Relaxed point defects in CaAs2O6 (P-31m)

Each is one defect in a periodic cell, named by the atoms that it adds and removes. Nearby atoms may have rearranged, and its site needn't be the most stable one. Unless it was free, the lattice is the bulk crystal's, which may come from another functional.

Mn in place of one Ca atom (As16Ca7MnO48, charge +3, atomic moments summing to 2 μB), loosely relaxed in r2SCAN:
72
Lattice="-4.8409 -8.3847 0 -9.6818 0 0 0 0 -10.1932" pbc="T T T"
Mn -14.438 -8.246 -9.611
O -10.246 -4.15 -8.753
O -3.307 -2.563 -8.754
O -10.474 -1.38 -8.779
O -12.864 -8.366 -8.703
O -7.877 -8.347 -8.702
O -5.647 -6.944 -8.704
O -10.616 -6.784 -8.702
O -8.147 -5.78 -8.708
O -12.992 -5.742 -8.684
O -5.4 -4.204 -8.704
O -8.126 -2.614 -8.702
O -5.767 -1.563 -8.705
As -9.676 -5.557 -7.693
As -9.63 -2.782 -7.716
As -4.809 -2.777 -7.692
As -2.431 -1.348 -7.715
As -7.312 -6.991 -7.636
As -12.082 -6.907 -7.628
As -4.775 -5.535 -7.629
As -7.235 -1.447 -7.636
O -11.156 -2.559 -6.773
O -11.516 -8.368 -6.717
O -6.323 -5.774 -6.72
O -9.093 -4.167 -6.67
O -3.897 -1.576 -6.669
O -6.674 -8.369 -6.645
O -13.587 -6.77 -6.604
O -8.779 -6.765 -6.623
O -11.173 -5.719 -6.633
O -4.2 -4.154 -6.634
O -6.305 -2.606 -6.625
O -8.747 -1.584 -6.645
Ca -7.337 -4.177 -5.134
Ca -12.04 -4.09 -5.111
Ca -4.784 -0.058 -5.133
Ca -9.701 -0.04 -5.092
O -10.527 -6.793 -3.685
O -5.455 -4.129 -3.688
O -5.755 -6.82 -3.571
O -8.123 -5.77 -3.562
O -10.261 -4.204 -3.58
O -8.19 -2.619 -3.578
O -3.346 -2.605 -3.582
O -10.6 -1.598 -3.574
O -5.772 -1.536 -3.563
O -7.87 -0.012 -3.566
O -3.008 -0.02 -3.578
O -13.093 -5.912 -3.318
As -11.903 -7.083 -2.66
As -5.019 -5.466 -2.664
As -9.626 -5.565 -2.56
As -4.841 -2.736 -2.562
As -7.279 -7.043 -2.529
As -9.694 -2.793 -2.522
As -7.296 -1.444 -2.527
As -2.406 -1.41 -2.523
O -11.194 -5.845 -1.558
O -4.3 -4.233 -1.561
O -8.784 -6.812 -1.529
O -6.332 -5.793 -1.511
O -9.102 -4.207 -1.501
O -11.206 -2.645 -1.524
O -6.341 -2.633 -1.531
O -8.764 -1.621 -1.479
O -3.926 -1.603 -1.502
O -6.685 0.001 -1.51
O -1.854 -0.017 -1.481
O -14.018 -7.524 -0.775
Ca -12.102 -4.193 -0.062
Ca -9.661 -8.379 -0.024
Ca -7.26 -4.174 -0.025

Mn in place of one Ca atom (As16Ca7MnO48, charge -1, atomic moments summing to 2 μB), loosely relaxed in r2SCAN:
72
Lattice="-4.8409 -8.3847 0 -9.6818 0 0 0 0 -10.1932" pbc="T T T"
Mn -4.839 -8.381 -10.183
O -5.699 -6.888 -8.753
O -10.592 -6.828 -8.693
O -12.986 -5.766 -8.685
O -8.174 -5.804 -8.712
O -10.28 -4.211 -8.692
O -5.428 -4.228 -8.704
O -8.164 -2.653 -8.689
O -3.334 -2.648 -8.685
O -10.58 -1.582 -8.719
O -5.757 -1.606 -8.702
O -7.895 -0.019 -8.726
O -3.04 -0.042 -8.69
As -12.1 -7.012 -7.674
As -7.247 -7.027 -7.69
As -9.676 -5.608 -7.655
As -4.829 -5.629 -7.687
As -9.679 -2.809 -7.677
As -4.846 -2.82 -7.653
As -7.271 -1.417 -7.683
As -2.414 -1.429 -7.669
O -6.33 -5.805 -6.667
O -6.66 -0.028 -6.651
O -13.606 -6.837 -6.641
O -8.758 -6.826 -6.634
O -11.187 -5.803 -6.622
O -9.071 -4.206 -6.629
O -4.25 -4.226 -6.631
O -11.184 -2.65 -6.64
O -6.36 -2.64 -6.633
O -8.774 -1.593 -6.636
O -3.927 -1.608 -6.621
O -1.816 -0.039 -6.635
Ca -12.1 -4.196 -5.099
Ca -7.259 -4.196 -5.1
Ca -9.68 -0.002 -5.101
Ca -4.838 -0.003 -5.099
O -12.705 -8.356 -3.563
O -10.593 -6.783 -3.578
O -5.744 -6.797 -3.564
O -8.16 -5.751 -3.566
O -3.336 -5.744 -3.558
O -10.268 -4.163 -3.569
O -5.447 -4.182 -3.57
O -3.332 -2.588 -3.576
O -5.762 -1.562 -3.563
O -0.911 -1.553 -3.557
O -7.857 -8.362 -3.546
O -8.184 -2.585 -3.532
As -12.105 -6.964 -2.529
As -7.247 -6.972 -2.515
As -9.673 -5.569 -2.546
As -4.841 -5.58 -2.522
As -9.688 -2.761 -2.512
As -4.843 -2.781 -2.545
As -7.272 -1.363 -2.508
As -2.416 -1.378 -2.523
O -11.479 -8.352 -1.508
O -6.624 -8.37 -1.474
O -8.762 -6.784 -1.498
O -3.939 -6.807 -1.48
O -11.185 -5.744 -1.513
O -6.356 -5.734 -1.509
O -9.09 -4.163 -1.495
O -4.24 -4.177 -1.506
O -6.347 -2.585 -1.488
O -1.529 -2.622 -1.512
O -3.926 -1.563 -1.506
O -8.813 -1.505 -1.448
Ca -12.1 -4.194 -0.003
Ca -7.26 -4.194 -0.002
Ca -4.839 -0.002 -0.003

Mn in place of one Ca atom (As16Ca7MnO48, charge +5), loosely relaxed in r2SCAN:
72
Lattice="-4.8409 -8.3847 0 -9.6818 0 0 0 0 -10.1932" pbc="T T T"
Ca -9.693 -8.375 -10.185
Ca -7.238 -4.199 -10.181
O -5.633 -7.254 -9.661
O -8.331 -0.13 -9.668
O -10.579 -1.557 -8.757
O -7.85 -8.362 -8.694
O -13.09 -5.907 -8.664
O -10.277 -4.186 -8.703
O -8.158 -2.601 -8.693
O -3.327 -2.603 -8.703
O -5.801 -1.615 -8.654
O -10.646 -6.76 -8.618
O -8.175 -5.831 -8.649
O -5.367 -4.218 -8.616
As -9.714 -2.766 -7.707
As -2.375 -1.407 -7.708
As -9.672 -5.503 -7.642
As -4.769 -2.742 -7.641
As -7.461 -7.069 -7.546
As -12.043 -6.818 -7.498
As -4.72 -5.454 -7.491
As -7.229 -1.62 -7.549
O -6.292 -5.895 -6.853
O -6.803 -0.018 -6.863
O -6.645 -8.374 -6.657
O -9.05 -4.137 -6.652
O -1.494 -2.586 -6.654
O -8.768 -1.564 -6.66
O -3.896 -1.518 -6.657
O -13.587 -6.769 -6.544
O -8.837 -6.76 -6.52
O -11.171 -5.674 -6.53
O -4.163 -4.124 -6.527
O -6.273 -2.649 -6.517
Ca -7.357 -4.183 -4.989
Ca -12.015 -4.054 -4.965
Ca -9.715 -0.068 -5.027
Ca -4.771 -0.081 -4.985
O -10.525 -6.801 -3.576
O -5.46 -4.134 -3.576
O -10.634 -1.663 -3.573
O -12.686 -8.369 -3.541
O -5.737 -6.791 -3.542
O -8.134 -5.789 -3.509
O -10.212 -4.222 -3.538
O -8.19 -2.582 -3.461
O -3.384 -2.576 -3.536
O -5.776 -1.551 -3.506
O -2.966 -0.008 -3.455
O -13.023 -5.794 -3.411
As -11.972 -7.01 -2.586
As -4.919 -5.494 -2.586
As -7.238 -6.988 -2.485
As -9.627 -5.581 -2.481
As -9.713 -2.816 -2.492
As -4.857 -2.746 -2.48
As -7.267 -1.385 -2.482
As -2.408 -1.448 -2.492
O -11.486 -8.363 -1.492
O -11.179 -5.821 -1.478
O -6.339 -5.743 -1.496
O -4.284 -4.212 -1.48
O -11.215 -2.672 -1.498
O -8.898 -1.438 -1.483
O -1.614 -0.045 -1.477
O -4.073 -7.049 -1.447
O -8.718 -6.808 -1.441
O -9.086 -4.174 -1.437
O -6.367 -2.573 -1.437
O -3.895 -1.58 -1.436
Mn -4.742 -8.186 -0.379
Ca -12.101 -4.194 -0.027

Mn in place of one Ca atom (As16Ca7MnO48, charge +2, atomic moments summing to 2.9 μB), loosely relaxed in r2SCAN:
72
Lattice="-4.8409 -8.3847 0 -9.6818 0 0 0 0 -10.1932" pbc="T T T"
Ca -7.274 -4.184 -10.19
Ca -4.822 -0.01 -10.19
O -12.873 -8.354 -8.919
O -5.634 -6.946 -8.922
O -10.566 -1.538 -8.797
O -10.609 -6.81 -8.744
O -8.173 -5.827 -8.746
O -12.974 -5.708 -8.744
O -10.263 -4.212 -8.725
O -5.429 -4.211 -8.744
O -8.183 -2.653 -8.733
O -3.351 -2.613 -8.725
O -5.793 -1.609 -8.744
O -3.042 -0.033 -8.733
As -12.119 -6.955 -7.759
As -4.799 -5.591 -7.758
As -7.298 -7.052 -7.73
As -9.68 -5.606 -7.679
As -9.682 -2.813 -7.716
As -4.849 -2.804 -7.679
As -7.293 -1.463 -7.731
As -2.43 -1.411 -7.716
O -6.325 -5.841 -6.818
O -6.729 -0.016 -6.817
O -13.622 -6.831 -6.732
O -8.762 -6.83 -6.66
O -11.195 -5.807 -6.66
O -9.081 -4.203 -6.659
O -4.267 -4.218 -6.66
O -11.192 -2.625 -6.719
O -6.368 -2.621 -6.66
O -8.79 -1.576 -6.697
O -3.933 -1.586 -6.658
O -1.804 -0.02 -6.697
Ca -14.516 -8.379 -5.1
Ca -12.107 -4.206 -5.093
Ca -7.261 -4.199 -5.098
Ca -4.841 -0.009 -5.098
O -12.702 -8.378 -3.489
O -10.595 -6.791 -3.547
O -5.74 -6.807 -3.487
O -8.16 -5.766 -3.534
O -10.274 -4.169 -3.533
O -5.419 -4.19 -3.545
O -3.31 -2.601 -3.533
O -5.75 -1.569 -3.534
O -10.571 -1.545 -3.499
O -7.824 -8.375 -3.431
O -13.041 -5.823 -3.372
O -8.177 -2.58 -3.435
As -12.044 -7.025 -2.465
As -7.251 -6.956 -2.458
As -9.673 -5.572 -2.517
As -4.896 -5.562 -2.462
As -9.698 -2.777 -2.469
As -4.825 -2.782 -2.516
As -7.236 -1.377 -2.458
As -2.392 -1.408 -2.468
O -8.759 -6.783 -1.46
O -11.185 -5.791 -1.456
O -6.378 -5.717 -1.462
O -9.106 -4.17 -1.457
O -4.256 -4.2 -1.456
O -11.188 -2.615 -1.463
O -6.33 -2.594 -1.46
O -3.893 -1.59 -1.455
O -6.599 0 -1.463
O -6.536 -8.349 -1.355
O -8.799 -1.457 -1.355
O -4.011 -6.949 -1.269
Mn -4.764 -8.247 -0.013
Ca -12.079 -4.16 -0.011

Mn in place of one Ca atom (As16Ca7MnO48, charge +4, atomic moments summing to 1 μB), loosely relaxed in r2SCAN:
72
Lattice="-4.8409 -8.3847 0 -9.6818 0 0 0 0 -10.1932" pbc="T T T"
Mn -14.478 -8.314 -9.6
O -12.932 -8.356 -8.754
O -5.601 -7 -8.753
O -10.244 -4.16 -8.751
O -3.316 -2.565 -8.752
O -10.472 -1.38 -8.825
O -7.889 -8.357 -8.703
O -10.624 -6.788 -8.708
O -8.152 -5.798 -8.71
O -12.982 -5.724 -8.691
O -5.399 -4.213 -8.708
O -8.128 -2.632 -8.704
O -5.779 -1.576 -8.709
As -9.682 -5.568 -7.693
As -9.62 -2.813 -7.706
As -4.817 -2.786 -7.691
As -2.462 -1.354 -7.704
As -7.341 -7.01 -7.631
As -12.088 -6.894 -7.64
As -4.759 -5.532 -7.638
As -7.236 -1.482 -7.632
O -11.544 -8.378 -6.761
O -6.316 -5.803 -6.764
O -11.154 -2.556 -6.796
O -6.67 -8.381 -6.657
O -9.093 -4.183 -6.661
O -8.758 -1.587 -6.658
O -3.911 -1.583 -6.659
O -13.59 -6.777 -6.622
O -8.789 -6.776 -6.616
O -11.175 -5.731 -6.632
O -4.208 -4.16 -6.631
O -6.309 -2.619 -6.617
Ca -7.338 -4.177 -5.123
Ca -12.04 -4.095 -5.106
Ca -4.788 -0.059 -5.124
Ca -9.694 -0.031 -5.094
O -10.506 -6.784 -3.679
O -5.46 -4.106 -3.681
O -12.704 -8.379 -3.561
O -5.744 -6.807 -3.566
O -10.245 -4.195 -3.583
O -8.185 -2.594 -3.552
O -3.346 -2.59 -3.584
O -10.59 -1.58 -3.56
O -2.993 -0.006 -3.553
O -8.103 -5.749 -3.546
O -5.764 -1.509 -3.546
O -13.081 -5.891 -3.326
As -11.891 -7.059 -2.667
As -5.005 -5.444 -2.671
As -9.612 -5.55 -2.551
As -4.837 -2.716 -2.552
As -7.264 -7.019 -2.521
As -9.697 -2.791 -2.52
As -7.283 -1.417 -2.518
As -2.404 -1.414 -2.523
O -11.182 -5.827 -1.562
O -4.294 -4.214 -1.564
O -11.558 -8.349 -1.485
O -8.765 -6.797 -1.515
O -6.286 -5.806 -1.486
O -9.093 -4.188 -1.492
O -11.2 -2.635 -1.519
O -6.337 -2.604 -1.513
O -8.758 -1.613 -1.451
O -3.914 -1.587 -1.492
O -1.849 -0.009 -1.456
O -4.41 -7.639 -0.817
Ca -2.415 -4.185 -0.064
Ca -9.672 -8.375 -0.023
Ca -7.249 -4.182 -0.024
